Relaxed surfaces of V2AlGaCr2 (P3m1)

Miller indices refer to the conventional cell with roughly a = 4.3 Å, c = 5.3 Å. A slab's termination, or an adsorbate's site, needn't be the most stable one. Unless it was free, the lattice is the bulk crystal's, which may come from another functional.

A (0001) slab (4 Al, 8 Cr, 4 Ga and 8 V atoms, net moment 6.8 μB), relaxed in r2SCAN with the first 10 atoms held:
24
Lattice="4.2941 0 0 0 7.4376 0 0 0 25.1895" pbc="T T F"
Cr 0 2.479 10.917
Cr 2.147 6.198 10.917
Ga 2.147 1.24 11.591
Ga 0 4.958 11.591
V 0 0 12.595
V 2.147 3.719 12.595
Al 0 2.479 13.61
Al 2.147 6.198 13.61
Cr 2.147 1.24 14.296
Cr 0 4.958 14.296
V 0 0.039 7.536
Al 2.147 6.019 8.236
Al 0 2.599 8.305
Cr 2.147 1.158 8.923
Cr 0 5.035 9.081
V 2.147 3.716 9.886
V 0 0.004 9.99
V 2.147 3.718 15.166
V 0 0 15.294
Cr 2.147 6.133 16.172
Cr 0 2.55 16.275
Ga 2.147 1.157 16.854
Ga 0 5.092 16.942
V 2.147 3.682 17.669

A (0001) slab (2 Al, 4 Cr, 2 Ga and 4 V atoms, net moment 3.2 μB), relaxed in r2SCAN with the first 5 atoms held:
12
Lattice="4.2941 0 0 -2.1471 3.7188 0 0 0 24.1861" pbc="T T F"
V 0 0 9.932
Cr 0 2.479 10.917
Ga 2.147 1.24 11.591
V 0 0 12.595
Al 0 2.479 13.61
V 0 0 7.372
Al 0 2.479 8.328
Cr 2.147 1.24 8.898
Cr 2.147 1.24 14.237
V 0 0 15.364
Cr 0 2.479 16.173
Ga 2.147 1.24 16.763

A (01-12) slab (5 Al, 10 Cr, 5 Ga and 10 V atoms, net moment 10.9 μB), relaxed in r2SCAN with the first 6 atoms held:
30
Lattice="4.2941 0 0 0 9.1414 0 0 0 23.4092" pbc="T T F"
Al 2.147 0.05 11.604
Cr 0 4.6 11.633
V 2.147 3.019 11.714
V 0 7.592 11.709
Cr 0 1.457 11.766
Ga 2.147 6 11.805
Al 2.147 3.095 7.105
V 0 1.583 7.435
Cr 0 7.754 7.362
Ga 2.147 9.096 7.408
V 2.147 6.11 7.515
Cr 0 4.446 7.557
Al 0 6.177 9.45
Cr 2.147 1.567 9.458
V 2.147 4.556 9.48
Cr 2.147 7.584 9.604
V 0 9.131 9.58
Ga 0 2.95 9.696
Al 0 3.098 13.722
Cr 2.147 7.602 13.811
V 2.147 1.48 13.923
Cr 2.147 4.497 13.94
V 0 6.037 13.864
Ga 0 9.01 13.941
Cr 0 1.579 15.853
V 2.147 9.044 15.928
V 0 4.44 15.999
Al 2.147 6.079 16.035
Cr 0 7.448 16.026
Ga 2.147 2.96 16.266

A (11-20) slab (5 Al, 10 Cr, 5 Ga and 10 V atoms, net moment 8.8 μB), relaxed in r2SCAN:
30
Lattice="5.3147 0 0 0 7.4376 0 0 0 23.1482" pbc="T T F"
Al 3.587 1.216 7.157
Ga 1.763 6.21 7.176
Cr 0.936 1.243 7.291
V 2.644 3.719 7.325
Cr 4.425 6.167 7.264
V 5.3 3.699 7.437
Ga 1.634 2.483 9.43
Cr 4.325 2.477 9.397
Cr 0.978 4.966 9.413
Al 3.662 4.972 9.413
V 5.295 7.437 9.419
V 2.645 0.017 9.459
Cr 0.99 1.236 11.574
Al 3.688 1.264 11.574
V 2.646 3.731 11.574
V 5.293 3.721 11.574
Ga 1.618 6.19 11.574
Cr 4.323 6.205 11.574
V 2.645 0.017 13.689
Ga 1.634 2.483 13.718
Cr 0.978 4.966 13.736
Al 3.662 4.972 13.735
V 5.295 7.437 13.73
Cr 4.325 2.477 13.751
V 5.3 3.699 15.711
V 2.644 3.719 15.823
Cr 0.936 1.243 15.857
Cr 4.425 6.167 15.884
Al 3.587 1.216 15.992
Ga 1.763 6.21 15.972

A (10-11) slab (4 Al, 8 Cr, 4 Ga and 8 V atoms, net moment 7.8 μB), relaxed in r2SCAN with the first 12 atoms held:
24
Lattice="4.2941 0 0 2.1471 6.4866 0 0 0 25.3386" pbc="T T F"
Cr 2.147 0.013 10.327
Cr 4.294 2.309 10.421
V 2.147 4.394 10.367
Ga 2.147 2.151 11.823
V 4.294 0.08 11.887
Al 4.294 4.515 11.965
V 4.294 2.262 13.414
Cr 2.147 4.367 13.374
Cr 2.147 0.177 13.468
Ga 4.294 0.019 14.87
V 4.294 4.435 14.934
Al 2.147 2.383 15.012
Cr 4.294 2.069 7.113
V 2.147 0.076 7.292
Cr 2.147 4.435 7.321
Ga 4.294 4.251 8.725
V 2.147 2.204 8.833
Al 4.294 0.16 8.875
V 2.147 0.164 16.466
Cr 4.294 2.252 16.455
Cr 2.147 4.488 16.493
V 2.147 2.379 17.825
Ga 4.294 4.394 17.822
Al 4.294 0.165 17.955

A (10-12) slab (5 Al, 10 Cr, 5 Ga and 10 V atoms, net moment 7.8 μB), relaxed in r2SCAN with the first 10 atoms held:
30
Lattice="4.2941 0 0 0 9.1414 0 0 0 24.5161" pbc="T T F"
Cr 0 0.513 10.75
Ga 2.147 5.056 10.711
Cr 2.147 2.647 11.604
Al 0 7.238 11.633
V 2.147 0.057 12.244
V 0 4.631 12.248
Ga 0 2.03 12.873
Cr 2.147 6.629 12.912
Al 2.147 4.212 13.795
Cr 0 8.763 13.766
Cr 2.147 8.932 7.327
Al 0 4.249 7.369
V 0 1.586 7.925
V 2.147 6.059 7.999
Ga 0 8.042 8.383
Cr 2.147 3.528 8.545
Cr 0 5.698 9.444
Al 2.147 1.169 9.516
V 2.147 7.668 10.049
V 0 3.092 10.12
V 0 6.158 14.351
V 2.147 1.6 14.462
Ga 2.147 8.094 14.981
Cr 0 3.547 15.061
Cr 2.147 5.752 15.972
Al 0 1.192 16.123
V 2.147 3.188 16.501
V 0 7.648 16.58
Ga 0 5.018 17.083
Cr 2.147 0.257 17.209

A (10-10) slab (3 Al, 6 Cr, 3 Ga and 6 V atoms, net moment 6.5 μB), relaxed in r2SCAN with the first 6 atoms held:
18
Lattice="4.2941 0 0 0 5.3147 0 0 0 24.4768" pbc="T T F"
Ga 2.147 1.647 10.999
Cr 2.147 4.352 10.999
V 0 2.651 12.238
V 0 5.302 12.238
Cr 2.147 0.973 13.478
Al 2.147 3.666 13.478
Cr 0 4.213 7.29
Ga 0 1.58 7.362
V 2.147 2.681 8.411
V 2.147 5.295 8.6
Cr 0 0.905 9.809
Al 0 3.594 9.774
Ga 0 1.716 14.688
Cr 0 4.409 14.701
V 2.147 0.006 15.889
V 2.147 2.636 16.049
Cr 0 1.133 17.16
Al 0 3.768 17.183

A (01-11) slab (8 Al, 16 Cr, 8 Ga and 16 V atoms, net moment 16.1 μB), relaxed in r2SCAN with the first 18 atoms held:
48
Lattice="6.8327 0 0 2.6987 8.1532 0 0 0 26.7479" pbc="T T F"
Cr 4.805 2.933 11.248
Cr 6.154 7.009 11.248
Ga 5.329 0.498 11.878
Ga 6.679 4.574 11.878
V 7.459 2.054 12.318
V 8.808 6.131 12.318
Al 2.765 3.608 12.752
Al 4.115 7.685 12.752
Cr 3.299 1.17 13.374
Cr 4.649 5.246 13.374
V 5.388 2.74 13.845
V 6.737 6.816 13.845
Cr 6.154 0.225 14.295
Cr 7.504 4.301 14.295
Ga 1.195 1.866 14.925
Ga 2.545 5.943 14.925
V 3.325 3.423 15.365
V 4.674 7.499 15.365
Cr 7.301 6.619 7.384
V 1.494 4.152 7.93
V 2.736 8.02 7.939
Cr 2.232 1.551 8.378
Cr 3.545 5.586 8.375
Ga 4.104 3.175 8.693
Ga 5.259 7.299 8.822
V 4.719 0.64 9.265
V 6.109 4.825 9.263
Al 6.85 2.266 9.56
Al 8.282 6.297 9.751
Cr 1.954 3.855 10.324
Cr 3.261 7.991 10.345
V 2.683 1.365 10.87
V 4.048 5.453 10.869
Al 4.145 0.898 15.799
Al 5.464 4.974 15.764
Cr 7.344 6.599 16.353
Cr 6.004 2.559 16.454
V 6.736 0.029 16.86
V 8.083 4.124 16.95
Cr 2.081 1.509 17.283
Cr 3.423 5.705 17.317
Ga 3.7 3.268 18.095
Ga 5.392 7.285 18.081
V 5.804 4.714 18.327
V 4.744 0.856 18.43
Al 7.942 6.295 18.806
Al 7.006 2.431 18.857
Cr 3.108 8.002 19.309

A (10-13) slab (7 Al, 14 Cr, 7 Ga and 14 V atoms, net moment 14 μB), relaxed in r2SCAN with the first 16 atoms held:
42
Lattice="4.2941 0 0 2.1471 12.3577 0 0 0 25.3092" pbc="T T F"
V 4.294 3.426 10.629
Ga 4.294 0.756 10.789
Cr 2.147 10.586 11.247
V 2.147 7.923 11.423
Cr 2.147 5.277 11.632
Al 2.147 2.743 12.078
V 2.147 0.068 12.228
Ga 4.294 9.756 12.388
Cr 4.294 7.228 12.846
V 4.294 4.566 13.023
Cr 4.294 1.919 13.231
Al 2.147 11.743 13.677
V 2.147 9.069 13.827
Ga 2.147 6.399 13.988
Cr 2.147 3.871 14.446
V 2.147 1.209 14.622
Al 2.147 0.595 7.372
V 4.294 10.279 7.498
Ga 4.294 7.658 7.636
Cr 4.294 5.113 8.151
V 4.294 2.18 8.359
Cr 2.147 11.963 8.411
Al 2.147 9.376 8.814
V 2.147 6.655 8.945
Ga 2.147 3.999 9.018
Cr 2.147 1.559 9.688
V 4.294 11.268 9.86
Cr 4.294 8.68 10.082
Al 4.294 6.148 10.527
Cr 4.294 10.918 14.811
Al 4.294 8.389 15.29
Ga 4.294 3.003 15.534
V 4.294 5.698 15.466
Cr 4.294 0.525 16.11
V 2.147 10.171 16.197
Cr 2.147 7.46 16.407
V 2.147 2.232 17.04
Al 2.147 4.945 17.035
Ga 4.294 11.91 17.17
V 4.294 6.698 17.727
Cr 4.294 9.38 17.692
Cr 4.294 3.839 17.975

A (10-14) slab (9 Al, 18 Cr, 9 Ga and 18 V atoms, net moment 19.8 μB), relaxed in r2SCAN with the first 18 atoms held:
54
Lattice="4.2941 0 0 0 15.7962 0 0 0 24.8022" pbc="T T F"
Ga 2.147 3.51 11.034
V 2.147 6.182 11.144
Cr 2.147 11.424 11.079
V 2.147 14.078 11.139
Cr 2.147 0.948 11.233
Al 2.147 8.858 11.266
Ga 0 0.008 12.285
Cr 0 7.922 12.33
V 0 2.68 12.396
V 0 10.576 12.39
Al 0 5.356 12.517
Cr 0 13.242 12.484
Ga 2.147 12.302 13.536
Cr 2.147 4.42 13.581
V 2.147 7.074 13.642
V 2.147 14.974 13.647
Cr 2.147 9.74 13.736
Al 2.147 1.854 13.769
Cr 0 6.295 7.298
Ga 0 14.247 7.356
V 0 1.083 7.47
Al 0 3.728 7.506
V 0 8.867 7.521
Cr 0 11.674 7.587
Ga 2.147 10.475 8.343
Cr 2.147 2.605 8.55
V 2.147 13.106 8.548
Al 2.147 0.006 8.678
V 2.147 5.289 8.656
Cr 2.147 7.969 8.787
Ga 0 6.99 9.802
V 0 1.784 9.897
V 0 9.699 9.851
Cr 0 14.971 9.885
Cr 0 4.437 9.997
Al 0 12.405 10.071
Ga 0 8.759 14.726
Cr 0 0.912 14.778
V 0 3.549 14.849
V 0 11.46 14.937
Cr 0 6.206 14.97
Al 0 14.157 15.018
Cr 2.147 13.173 16.035
V 2.147 0.038 16.098
Ga 2.147 5.331 16.161
V 2.147 8.007 16.244
Cr 2.147 2.73 16.254
Al 2.147 10.648 16.414
Ga 0 1.621 17.222
Cr 0 9.454 17.237
V 0 4.231 17.336
V 0 12.284 17.267
Al 0 6.87 17.535
Cr 0 14.885 17.514

A (11-21) slab (6 Al, 12 Cr, 6 Ga and 12 V atoms, net moment 11.7 μB), relaxed in r2SCAN with the first 14 atoms held:
36
Lattice="6.8327 0 0 2.7847 6.2395 0 0 0 26.1286" pbc="T T F"
Ga 5.415 2.036 10.886
V 0.712 0.462 11.261
Al 5.636 5.134 11.642
Cr 7.519 3.401 11.899
V 2.775 1.8 12.255
Cr 4.891 0.218 12.624
Ga 2.716 4.718 12.876
V 4.846 3.144 13.252
Al 6.985 1.577 13.632
Cr 4.821 6.083 13.89
V 6.909 4.482 14.246
Cr 2.192 2.9 14.615
Ga 4.066 1.16 14.867
V 8.98 5.826 15.243
V 1.813 1.577 7.332
Al 6.689 6.12 7.591
Cr 8.709 4.341 7.974
V 3.994 2.625 8.351
Cr 6.238 1.063 8.663
Ga 4.135 5.555 8.708
V 6.223 3.987 9.186
Al 1.485 2.466 9.699
Cr 3.354 0.758 9.96
V 8.229 5.365 10.299
Cr 3.561 3.808 10.613
Al 4.287 4.23 15.614
Cr 6.187 2.511 15.918
V 1.455 0.884 16.179
Cr 6.354 5.532 16.513
Ga 8.24 3.893 16.951
V 3.49 2.277 17.265
Al 5.584 0.653 17.767
Cr 3.577 5.171 17.894
V 5.685 3.623 18.087
Cr 1.038 1.873 18.484
Ga 2.958 0.201 18.767

A (11-22) slab (7 Al, 14 Cr, 7 Ga and 14 V atoms, net moment 14 μB), relaxed in r2SCAN with the first 16 atoms held:
42
Lattice="6.8327 0 0 0 7.4376 0 0 0 26.247" pbc="T T F"
Cr 3.542 1.24 11.236
Al 0.152 4.958 11.258
Cr 0.687 2.479 11.69
Ga 4.066 6.198 11.66
V 1.426 0 12.287
V 4.846 3.719 12.29
Al 5.636 1.24 12.928
Cr 2.192 4.958 12.906
Ga 2.716 2.479 13.33
Cr 6.17 6.198 13.36
V 3.497 0 13.96
V 0.076 3.719 13.957
Cr 0.843 1.24 14.576
Al 4.286 4.958 14.598
Cr 4.821 2.479 15.03
Ga 1.367 6.198 15
V 2.066 0.29 7.326
Cr 6.21 1.266 7.929
Al 2.65 5.101 7.876
Ga 0.031 6.201 8.153
Cr 3.333 2.544 8.311
V 0.617 3.703 8.846
V 4.108 0.036 9.004
Cr 4.941 5.002 9.502
Al 1.494 1.289 9.614
Ga 5.382 2.51 10.011
Cr 2.048 6.256 10.07
V 2.783 3.734 10.598
V 6.19 7.429 10.588
V 5.572 7.42 15.575
V 2.141 3.709 15.7
Cr 6.306 4.944 16.174
Al 2.961 1.184 16.263
Ga 6.79 2.508 16.729
Cr 3.461 6.133 16.673
V 0.797 0.009 17.328
V 4.222 3.719 17.273
Cr 5.021 1.108 17.881
Al 1.459 4.962 18.002
Ga 5.535 6.114 18.262
Cr 2.056 2.321 18.358
V 2.964 7.154 18.734

A (12-32) slab (9 Al, 18 Cr, 9 Ga and 18 V atoms, net moment 17.5 μB), relaxed in r2SCAN with the first 18 atoms held:
54
Lattice="6.8327 0 0 1.4353 9.9972 0 0 0 24.6152" pbc="T T F"
Al 5.55 1.152 11.007
Cr 6.24 6.136 11.024
V 3.411 2.764 11.068
Ga 1.281 4.381 11.123
V 4.124 7.76 11.07
Cr 2.036 9.399 11.101
Al 4.201 5.035 12.25
Cr 3.456 0.021 12.266
V 1.34 1.646 12.313
Cr 6.084 3.285 12.343
V 2.062 6.646 12.31
Ga 6.765 8.263 12.365
Cr 2.106 3.904 13.509
Al 2.851 8.917 13.492
V 6.11 0.532 13.553
Ga 3.98 2.149 13.608
V 6.823 5.528 13.555
Cr 4.735 7.167 13.586
Al 5.645 9.355 7.323
V 2.143 0.946 7.369
Ga 6.97 2.672 7.425
Cr 7.609 7.648 7.422
Cr 5.084 4.382 7.461
V 2.899 6.091 7.514
Al 2.785 3.365 8.397
Ga 5.387 6.675 8.534
Cr 3.489 8.423 8.524
Cr 4.707 1.602 8.568
V 7.516 5.036 8.559
V 8.24 9.979 8.634
Cr 0.795 2.216 9.842
Cr 3.403 5.484 9.831
Al 1.537 7.241 9.812
V 6.224 8.854 9.849
Ga 2.67 0.478 9.905
V 5.494 3.844 9.876
Al 6.875 2.822 14.719
Cr 1.925 1.082 14.783
V 4.726 4.438 14.757
Ga 2.602 6.058 14.796
Cr 7.576 7.819 14.783
V 5.456 9.438 14.751
Cr 4.836 1.683 16.013
V 2.693 3.276 15.999
Cr 7.496 4.887 16.082
Al 5.58 6.624 16.078
V 3.453 8.259 16.064
Ga 8.204 9.936 16.254
V 1.246 7.202 17.126
Al 2.52 0.619 17.236
Ga 5.329 3.929 17.241
Cr 3.358 5.6 17.193
Cr 5.92 8.928 17.151
V 0.529 2.371 17.254

A (20-21) slab (6 Al, 12 Cr, 6 Ga and 12 V atoms, net moment 12.5 μB), relaxed in r2SCAN with the first 14 atoms held:
36
Lattice="4.2941 0 0 2.1471 11.2612 0 0 0 25.4488" pbc="T T F"
Cr 2.147 2.061 10.79
Al 4.294 6.839 11.148
V 4.294 0.046 11.398
Ga 2.147 4.525 11.652
Cr 4.294 9.314 12.014
V 4.294 2.549 12.274
Cr 2.147 7.078 12.545
Al 2.147 0.594 12.904
V 4.294 5.062 13.153
Ga 2.147 9.541 13.407
Cr 2.147 3.07 13.77
V 4.294 7.565 14.029
Cr 4.294 0.833 14.3
Al 2.147 5.611 14.659
Cr 4.294 3.09 7.206
V 2.147 1.276 7.892
Ga 4.294 5.637 8.202
Cr 2.147 10.531 8.47
V 2.147 3.762 8.839
Cr 4.294 8.198 8.926
Al 4.294 1.794 9.4
V 2.147 6.36 9.54
Ga 4.294 10.724 9.874
Cr 4.294 4.259 10.326
V 2.147 8.774 10.54
V 4.294 10.074 14.894
Ga 4.294 3.348 15.17
Cr 2.147 8.067 15.508
V 2.147 1.348 15.727
Cr 4.294 5.943 16.039
Al 2.147 10.553 16.419
V 2.147 3.811 16.749
Ga 4.294 8.327 16.844
Cr 4.294 1.904 17.281
V 2.147 6.378 17.354
Al 4.294 4.459 18.097
